Relaxed structures: amorphous Ge14Te71Se15

A learned potential made each cell by melting and quenching, and DFT then relaxed it at 0 K.

A cell of the glass, with its volume free (14 Ge, 15 Se and 71 Te atoms), relaxed in r2SCAN+rVV10:
100
Lattice="15.1926 0 0 0 15.1926 0 0 0 15.1926" pbc="T T T"
Te 14.962 5.446 0.143
Te 11.418 8.657 0.417
Te 7.764 11.781 0.4
Ge 6.571 7.379 0.529
Te 4.238 12.972 0.501
Te 8.862 3.858 1.023
Ge 0.284 12.555 1.104
Se 0.456 14.945 1.174
Te 2.452 11.004 1.272
Se 11.432 14.156 1.275
Te 12.563 6.127 1.479
Se 1.52 6.758 1.593
Se 12.827 2.276 1.664
Te 6.335 4.549 1.852
Se 3.834 1.443 1.973
Te 4.622 8.443 2.117
Te 7.914 0.639 2.316
Te 8.759 9.099 2.403
Te 13.573 11.6 2.624
Ge 4.092 14.382 2.705
Ge 12.114 0.464 3.028
Te 13.667 8.045 3.248
Ge 0.549 15.142 3.532
Te 6.376 9.929 3.698
Te 9.498 6.679 3.795
Te 0.571 6.324 3.934
Ge 3.299 2.309 4.149
Te 6.314 14.449 4.146
Se 0.911 2.194 4.169
Te 3.575 4.869 4.342
Te 6.895 5.888 4.307
Te 2.307 13.428 4.409
Se 10.311 1.007 4.511
Se 13.644 14.782 4.63
Te 15.011 10.563 4.747
Te 9.196 12.339 4.798
Te 10.89 3.529 4.915
Te 10.905 10.215 5.212
Te 3.184 8.465 5.314
Te 4.495 1.087 6.161
Te 12.431 6.292 6.371
Te 7.384 8.094 6.658
Te 13.015 11.249 6.701
Te 8.927 3.931 6.894
Te 5.096 4.866 6.863
Te 14.561 4.762 7.232
Ge 4.903 8.898 7.23
Te 1.305 8.184 7.369
Ge 8.98 12.7 7.369
Te 13.468 2.236 7.518
Se 5.175 11.232 7.64
Te 2.331 1.92 7.699
Te 0.782 13.837 7.711
Se 7.248 14.271 7.74
Te 11.296 13.531 8.227
Te 11.713 7.998 8.423
Te 2.834 4.611 8.528
Te 9.622 1.929 8.672
Se 8.885 10.787 8.799
Ge 7.694 6.992 9.016
Se 6.812 4.806 9.055
Te 3.534 8.004 9.293
Te 2.936 14.033 9.365
Ge 6.611 10.82 9.488
Te 11.997 2.787 9.794
Te 14.328 13.768 10.039
Ge 7.509 14.381 10.114
Te 10.025 6.719 10.221
Te 15.164 11.152 10.288
Te 0.56 2.185 10.447
Te 14.529 7.38 10.381
Te 6.388 1.523 10.529
Te 6.234 8.478 10.724
Te 10.07 14.193 10.713
Se 4.107 4.275 10.933
Te 2.591 11.735 10.977
Te 6.215 12.513 11.419
Te 11.776 10.233 11.507
Ge 2.718 2.533 11.862
Se 1.229 6.786 12.032
Te 8.088 4.761 12.148
Te 4.39 0.532 12.222
Te 12.693 7.858 12.499
Te 9.036 9.52 12.507
Ge 14.776 2.416 12.877
Te 1.845 8.901 13.342
Te 13.89 15.164 13.327
Te 12.82 4.013 13.375
Te 10.274 1.83 13.501
Te 5.691 4.213 13.495
Te 8.582 14.799 13.726
Se 1.693 2.909 14.004
Te 4.536 6.657 13.965
Te 14.368 11.894 14.005
Te 6.47 9.837 14.15
Te 10.258 11.281 14.306
Te 9.346 5.896 14.396
Te 14.709 9.278 14.907
Ge 12.103 0.815 15.074
Te 6.37 0.597 15.177

A cell of the glass, with its volume free (14 Ge, 15 Se and 71 Te atoms), relaxed in r2SCAN+rVV10:
100
Lattice="15.1303 0 0 0 15.1303 0 0 0 15.1303" pbc="T T T"
Te 8.429 1.85 0.284
Se 14.579 3.121 0.252
Te 4.404 0.659 0.703
Te 2.559 10.183 0.727
Te 10.154 3.991 0.865
Te 3.107 7.448 1.074
Te 0.904 0.799 1.189
Ge 13.546 0.007 1.462
Te 2.883 13.656 1.508
Te 8.775 7.552 1.582
Te 10.656 11.935 1.573
Te 11.754 7.29 1.868
Te 7.533 10.748 1.92
Te 13.521 12.555 2.139
Te 9.61 14.409 2.496
Te 2.517 4.423 2.62
Te 5.266 4.284 2.686
Te 14.763 7.092 2.788
Te 5.3 7.611 2.754
Te 8.596 4.756 3.143
Te 12.004 1.279 3.181
Te 5.568 1.46 3.205
Te 2.205 10.73 3.398
Te 6.203 12.815 3.371
Te 14.157 3.095 3.718
Te 11.462 9.959 4.13
Te 8.461 2.119 4.317
Te 8.653 9.608 4.33
Te 15.002 9.296 4.446
Te 12.945 5.624 4.687
Te 2.415 0.381 4.801
Te 8.411 13.513 4.836
Te 3.928 7.735 5.209
Te 12.08 12.425 5.328
Te 2.375 5.408 5.355
Te 15.044 14.654 5.551
Te 10.584 3.7 5.7
Ge 14.192 1.967 6.119
Te 12.435 8.223 6.22
Te 6.304 6.414 6.472
Se 5.959 10.541 6.591
Se 1.081 2.955 6.979
Se 5.355 13.919 7.038
Ge 3.602 0.399 7.135
Te 4.695 2.743 7.149
Te 1.822 11.476 7.325
Te 11.996 2.147 7.5
Se 9.117 8.666 7.577
Te 13.282 11.138 7.695
Ge 6.734 8.643 7.823
Ge 4.378 11.882 7.844
Te 8.642 5.797 8.475
Te 3.019 5.957 8.459
Se 13.395 13.607 8.546
Te 9.369 12.454 8.702
Se 1.971 14.892 8.757
Ge 0.997 4.391 8.875
Se 1.978 9.487 8.947
Te 14.416 6.335 9.192
Te 8.312 3.068 9.286
Ge 10.371 9.907 9.394
Ge 5.719 2.976 9.542
Ge 11.511 13.383 9.948
Te 7.492 14.307 9.853
Se 5.898 8.489 9.972
Te 11.918 5.693 10.112
Se 4.633 12.042 10.214
Te 14.057 10.216 10.515
Se 11.232 0.476 10.731
Ge 2.967 0.673 10.694
Ge 2.647 10.889 10.813
Se 5.309 1.053 10.937
Te 4.517 4.918 10.917
Ge 7.416 6.733 10.861
Te 14.384 1.649 11.157
Te 1.678 3.09 11.168
Te 9.481 8.495 11.484
Te 0.674 12.505 11.476
Ge 9.088 0.058 11.746
Te 2.23 7.304 11.841
Te 11.953 11.561 11.79
Se 3.411 9.488 12.616
Te 8.115 2.354 12.671
Te 2.539 14.353 12.74
Te 12.132 5.696 12.86
Te 7.735 10.344 12.952
Se 11.425 3.25 13.183
Ge 13.476 2.06 13.608
Te 9.471 13.405 13.568
Te 6.264 8.092 13.704
Te 5.093 4.488 13.881
Te 0.876 6.004 13.872
Te 8.293 6.235 14.296
Te 6.827 14.222 14.319
Se 12.633 15.076 14.362
Te 2.6 3.724 14.535
Te 14.563 12.176 14.629
Te 11.872 8.963 14.738
Te 5.65 11.771 14.726
Te 14.684 9.452 14.916

A cell of the glass, with its volume free (14 Ge, 15 Se and 71 Te atoms), relaxed in r2SCAN+rVV10:
100
Lattice="15.2466 0 0 0 15.2466 0 0 0 15.2466" pbc="T T T"
Ge 12.032 14.82 0.041
Te 14.911 8.275 0.107
Te 8.389 7.727 0.224
Se 12.643 12.544 0.371
Te 7.678 13.632 1.164
Te 6.275 2.205 1.397
Te 1.325 10.5 1.538
Te 0.726 0.631 1.555
Te 9.512 3.482 1.568
Te 13.205 3.524 1.736
Te 0.841 6.267 1.735
Te 10.857 11.198 1.781
Te 5.82 4.98 2.053
Te 6.222 8.306 2.078
Ge 2.581 2.293 2.168
Te 12.19 0.904 2.326
Te 3.115 12.759 2.444
Te 12.739 9.437 2.885
Te 6.237 11.973 3.026
Te 8.454 5.323 3.324
Te 4.591 1.174 3.395
Te 10.009 13.973 3.421
Se 1.821 4.039 3.674
Ge 14.654 3.798 3.89
Te 3.539 7.723 4
Ge 0.189 0.267 4.067
Te 8.461 10.447 4.107
Te 0.687 7.751 4.254
Te 14.001 13.373 4.445
Te 9.613 1.268 4.717
Te 11.128 4.56 4.711
Ge 3.125 13.416 4.942
Te 13.608 5.964 5.073
Te 4.365 10.088 5.141
Se 14.233 1.931 5.294
Se 2.237 0.367 5.374
Te 11.15 8.587 5.449
Te 6.28 3.294 5.697
Te 9.474 12.394 5.762
Te 5.563 13.428 5.926
Te 13.211 10.326 6.135
Se 1.889 11.827 6.295
Te 15.12 13.28 6.937
Te 7.4 5.57 6.979
Te 6.055 8.984 7.102
Te 8.63 0.926 7.238
Te 3.946 3.394 7.274
Te 10.135 4.852 7.292
Te 4.251 6.21 7.329
Te 0.815 5.167 7.741
Te 9.742 8.163 7.996
Se 10.659 14.779 8.09
Se 12.768 2.943 8.266
Te 1.413 9.088 8.316
Te 4.557 14.696 8.288
Te 12.275 11.28 8.596
Te 9.131 10.894 8.756
Te 14.744 7.307 9.043
Te 1.561 1.513 9.071
Ge 14.95 3.385 9.233
Te 6.286 10.696 9.22
Ge 12.009 0.985 9.392
Te 2.593 12.994 9.392
Se 13.883 14.831 9.774
Te 6.454 3.085 9.948
Ge 4.398 6.606 9.982
Te 3.17 8.892 10.458
Te 6.776 7.323 10.815
Te 13.214 9.938 10.844
Te 7.897 14.511 10.757
Te 10.202 5.171 11.052
Te 10.622 7.88 11.186
Te 3.407 4.584 11.33
Se 11.044 1.753 11.41
Ge 7.582 4.94 11.382
Te 14.207 4.371 11.506
Te 15.135 11.798 11.745
Te 1.632 1.251 11.803
Se 11.214 12.906 11.872
Ge 13.423 13.786 11.859
Te 6.33 1.116 11.992
Te 2.845 13.926 11.969
Ge 10.038 14.962 12.158
Ge 1.185 5.484 12.445
Te 5.585 11.923 12.642
Te 1.224 8.087 12.968
Se 7.055 4.066 13.604
Te 13.959 0.307 13.698
Se 6.928 10.099 13.886
Te 11.365 8.228 13.954
Se 4.471 7.013 14.098
Te 10.172 4.608 14.392
Se 9.815 0.177 14.502
Te 5.651 14.053 14.483
Se 12.391 5.985 14.586
Te 0.855 4.101 14.684
Te 3.06 10.86 14.668
Ge 6.488 5.997 14.884
Ge 5.052 9.136 15.065
Te 3.561 3.189 15.16

A cell of the glass, with its volume free (14 Ge, 15 Se and 71 Te atoms), relaxed in r2SCAN+rVV10:
100
Lattice="15.1167 0 0 0 15.1167 0 0 0 15.1167" pbc="T T T"
Te 1.418 13.728 0.189
Te 3.851 7.389 0.903
Ge 13.32 8.581 1.149
Se 0.522 9.279 1.13
Se 6.856 11.752 1.121
Te 13.77 4.423 1.24
Te 7.073 7.19 1.615
Te 11.574 10.422 1.834
Te 8.343 1.031 2.013
Te 5.31 3.464 2.109
Se 4.346 14.637 2.089
Te 9.829 6.836 2.405
Te 3.581 10.618 2.487
Te 2.374 5.707 2.574
Te 0.321 14.612 2.558
Te 9.491 4.061 2.747
Ge 5.254 12.578 2.714
Ge 0.712 7.729 2.944
Te 12.116 14.211 2.874
Se 13.505 7.155 3.097
Te 1.632 2.086 3.191
Te 12.22 3.487 3.322
Te 9.28 13.844 3.398
Te 14.501 11.83 3.501
Te 6.529 5.477 3.836
Te 7.744 9.614 3.868
Te 6.012 1.671 4.14
Ge 1.715 10.97 4.259
Te 11.664 9.56 4.617
Se 1.251 8.748 5.029
Te 12.844 0.564 5.083
Te 6.288 12.941 5.091
Te 8.535 7.378 5.322
Te 9.579 11.165 5.417
Te 14.869 5.031 5.669
Te 1.28 1.275 5.792
Te 7.174 3.344 6.068
Se 2.448 12.247 6.138
Te 9.897 0.3 6.182
Te 4.713 8.751 6.177
Se 3.756 4.992 6.337
Se 11.101 4.84 6.419
Te 13.318 12.889 6.43
Ge 4.68 11.414 6.538
Te 3.682 0.769 6.997
Ge 1.657 5.329 7.4
Ge 13.18 4.54 7.596
Te 11.853 8.285 7.563
Te 14.797 10.69 7.593
Te 7.228 8.246 7.736
Te 7.579 0.346 7.889
Ge 3.867 3.195 7.942
Te 13.435 2.013 8.25
Se 1.224 7.475 8.344
Ge 3.386 8.41 8.488
Te 7.948 12.765 8.542
Te 9.843 4.507 8.599
Te 10.674 1.515 8.672
Te 5.354 11.947 9.036
Se 1.845 3.728 9.149
Te 9.688 7.494 9.135
Te 13.229 13.932 9.068
Te 6.018 3.532 9.362
Te 13.029 9.979 9.511
Te 0.861 13.774 9.507
Se 2.647 10.402 9.642
Te 13.416 5.979 9.821
Te 4.624 7.22 10.477
Te 10.476 12.173 11.083
Te 1.375 0.638 11.53
Te 5.646 15.091 11.53
Te 4.713 2.61 11.639
Ge 3.104 9.044 11.622
Te 13.625 3.941 11.675
Te 0.022 11.771 11.844
Te 11.06 2.995 11.962
Te 8.424 5.828 11.985
Se 6.87 12.003 12.397
Te 7.186 8.209 12.548
Te 0.895 8.178 12.608
Te 8.226 0.735 12.696
Te 11.228 8.93 12.771
Ge 8.828 13.325 12.751
Se 12.932 14.837 12.845
Ge 0.083 14.078 13.063
Ge 11.985 12.668 13.219
Te 1.4 5.267 13.269
Te 4.06 5.679 13.824
Te 3.571 10.434 13.848
Te 7.627 4.184 14.093
Se 13.692 11.28 14.083
Te 12.624 7.062 14.218
Te 1.771 2.393 14.338
Ge 5.476 12.268 14.31
Te 9.048 9.199 14.384
Te 4.914 14.834 14.553
Te 14.168 2.118 14.825
Te 10.33 3.773 14.752
Se 10.141 12.968 14.792
Te 10.399 0.893 15.018

A cell of the glass, with its volume free (14 Ge, 15 Se and 71 Te atoms), relaxed in r2SCAN+rVV10:
100
Lattice="15.1999 0 0 0 15.1999 0 0 0 15.1999" pbc="T T T"
Te 2.361 13.761 0.146
Te 10.49 14.08 0.413
Se 15.165 14.138 0.846
Te 0.897 6.001 1.006
Te 4.964 8.056 1.117
Te 12.425 8.04 1.452
Te 0.175 3.54 2.044
Te 11.355 5.441 2.02
Te 9.878 2.479 2.087
Te 3.455 0.251 2.152
Te 9.374 9.107 2.198
Te 2.028 10.907 2.443
Te 5.893 2.939 2.556
Se 13.102 0.485 2.84
Te 4.009 5.96 2.765
Te 7.574 0.704 3.009
Te 6.963 10.208 3.246
Se 13.345 12.018 3.216
Te 5.388 13.845 3.186
Se 0.497 9.076 3.393
Ge 13.395 4.59 3.459
Te 9.434 13.156 3.496
Ge 11.288 1.547 4.004
Te 7.325 6.013 4.153
Ge 13.733 14.032 4.407
Se 14.654 6.233 4.642
Te 3.65 8.001 4.656
Se 3.715 11.067 4.659
Ge 14.366 10.534 4.799
Ge 6.235 8.21 4.932
Se 0.852 13.993 4.885
Te 12.131 9.225 5.054
Te 1.438 1.355 5.312
Ge 10.416 14.799 5.268
Te 2.574 4.363 5.429
Te 12.609 3.198 5.508
Te 9.654 6.688 5.544
Te 7.831 11.671 5.518
Se 8.535 3.039 5.784
Te 4.102 13.347 5.932
Te 5.216 3.846 6.002
Se 12.407 14.093 6.394
Te 13.014 7.068 6.534
Te 5.151 1.083 6.804
Te 0.511 11.594 6.84
Se 8.884 14.558 7.074
Te 6.984 9.285 7.223
Ge 7.7 1.412 7.326
Ge 9.127 4.839 7.296
Te 1.117 5.297 7.742
Te 1.566 1.257 8.04
Te 4.328 9.02 8.127
Te 0.84 9.116 8.074
Te 11.26 10.953 8.107
Te 14.059 1.549 8.622
Te 11.384 4.268 8.594
Te 2.886 13.184 8.626
Te 6.998 5.456 8.746
Te 6.978 12.18 9.153
Te 11.725 8.476 9.25
Ge 4.55 11.355 9.342
Te 3.28 4.936 9.435
Te 8.302 2.241 9.745
Te 10.642 0.824 10.037
Te 14.304 9.181 10.212
Te 14.503 5.633 10.424
Te 8.742 6.918 10.372
Te 11.899 12.219 10.501
Te 4.726 2.11 10.903
Te 14.07 2.901 10.985
Te 10.546 5.02 11.164
Te 9.66 13.659 11.224
Te 8.137 10.483 11.414
Te 2.437 0.88 11.62
Te 1.783 6.095 11.598
Se 3.965 11.109 11.635
Te 6.672 0.411 12.192
Te 5.191 7.439 12.239
Te 1.164 12.741 12.246
Te 14.093 14.364 12.244
Ge 5.834 9.98 12.559
Te 11.184 0.574 13.427
Se 8.977 8.877 13.501
Te 15.083 10.597 13.596
Te 8.033 3.213 13.68
Te 14.68 5.929 13.819
Te 12.537 7.821 13.94
Te 1.562 2.221 13.98
Ge 14.747 0.606 14.348
Ge 5.86 6.359 14.508
Te 5.289 0.252 14.562
Se 4.363 4.483 14.587
Se 12.867 2.019 14.771
Se 5.683 10.779 14.816
Te 11.664 11.691 14.826
Te 8.306 5.624 15.045
Te 1.944 9.514 14.973
Te 7.666 12.51 15.034
Ge 9.36 10.516 15.131
Ge 5.952 2.715 15.169

A cell of the glass, with its volume free (14 Ge, 15 Se and 71 Te atoms), relaxed in r2SCAN+rVV10:
100
Lattice="15.1713 0 0 0 15.1713 0 0 0 15.1713" pbc="T T T"
Ge 11.639 3.634 0.459
Te 11.36 8.836 0.518
Te 5.064 11.468 0.623
Se 9.79 5.136 0.659
Te 12.253 13.005 1.316
Te 7.41 2.562 1.403
Te 3.115 15.034 1.446
Se 11.419 1.518 1.496
Se 13.341 4.937 1.499
Te 8.127 8.615 1.537
Te 8.359 14.648 1.526
Ge 0.467 15.008 1.634
Se 6.033 4.77 1.743
Te 2.993 7.755 1.71
Te 14.718 9.068 2.763
Te 0.12 12.639 2.753
Te 15.038 1.996 2.97
Te 4.359 3.246 3.097
Te 2.813 12.348 3.198
Te 6.286 14.068 3.222
Te 10.35 13.484 3.326
Te 1.424 6.307 3.542
Ge 11.048 2.437 3.64
Se 10.791 6.404 3.635
Ge 12.339 4.594 3.65
Se 4.619 9.277 3.898
Te 8.441 10.074 3.888
Te 12.376 9.356 4.142
Te 8.531 2.537 4.248
Te 2.228 1.105 4.416
Te 3.514 5.098 4.913
Te 7.197 6.087 4.878
Te 12.479 0.651 5.076
Ge 6.603 8.663 5.066
Te 8.274 14.613 5.393
Te 12.101 11.829 5.454
Te 14.087 4.901 5.554
Te 2.472 9.039 5.567
Ge 9.696 6.25 5.74
Te 4.659 0.03 5.945
Te 14.811 12.223 6.203
Ge 14.003 2.422 6.482
Te 2.906 11.604 6.702
Te 7.093 12.149 6.714
Se 10.234 4.219 6.87
Te 1.226 1.555 7.016
Te 5.824 2.946 7.046
Se 10.449 8.108 7.023
Te 10.628 0.001 7.129
Te 15.154 8.391 7.273
Te 6.693 9.445 7.558
Te 6.074 5.707 7.795
Te 1.467 4.633 8.111
Ge 4.06 8.326 8.348
Te 4.106 14.149 8.429
Te 14.325 10.75 8.588
Te 9.31 12.626 8.749
Se 13.216 2.296 8.755
Ge 10.886 5.232 8.952
Se 13.098 6.08 9.213
Te 9.381 7.341 9.22
Te 3.169 10.667 9.344
Te 1.485 7.203 9.404
Te 6.356 1.962 9.553
Ge 14.477 4.172 9.567
Te 0.716 13.325 9.961
Te 3.747 1.219 10.126
Te 11.866 13.265 10.184
Se 10.155 3.462 10.344
Te 5.794 5.31 10.611
Te 7.843 11.211 10.657
Te 5.373 8.076 10.772
Te 0.294 0.728 11.081
Te 5.936 13.052 11.35
Te 2.889 4.571 11.352
Te 13.841 9.389 11.605
Te 11.141 9.985 11.566
Te 0.073 3.903 12.079
Ge 10.736 4.396 12.443
Te 0.499 12.012 12.435
Se 12.175 6.266 12.635
Te 11.423 14.141 12.746
Te 8.995 0.594 12.945
Te 8.152 7.249 13.078
Ge 10.657 7.984 13.24
Te 1.874 9.317 13.23
Ge 1.381 0.22 13.431
Se 2.552 13.332 13.358
Se 12.082 2.743 13.48
Te 6.817 2.994 13.634
Te 4.574 9.67 13.601
Ge 8.72 4.783 13.738
Te 7.049 13.923 13.731
Te 3.86 5.286 13.905
Te 11.169 11.653 14.29
Te 2.886 1.95 14.634
Te 1.56 6.719 14.634
Se 14.543 15.124 14.695
Te 14.119 9.249 15.089
Te 7.688 10.906 15.13
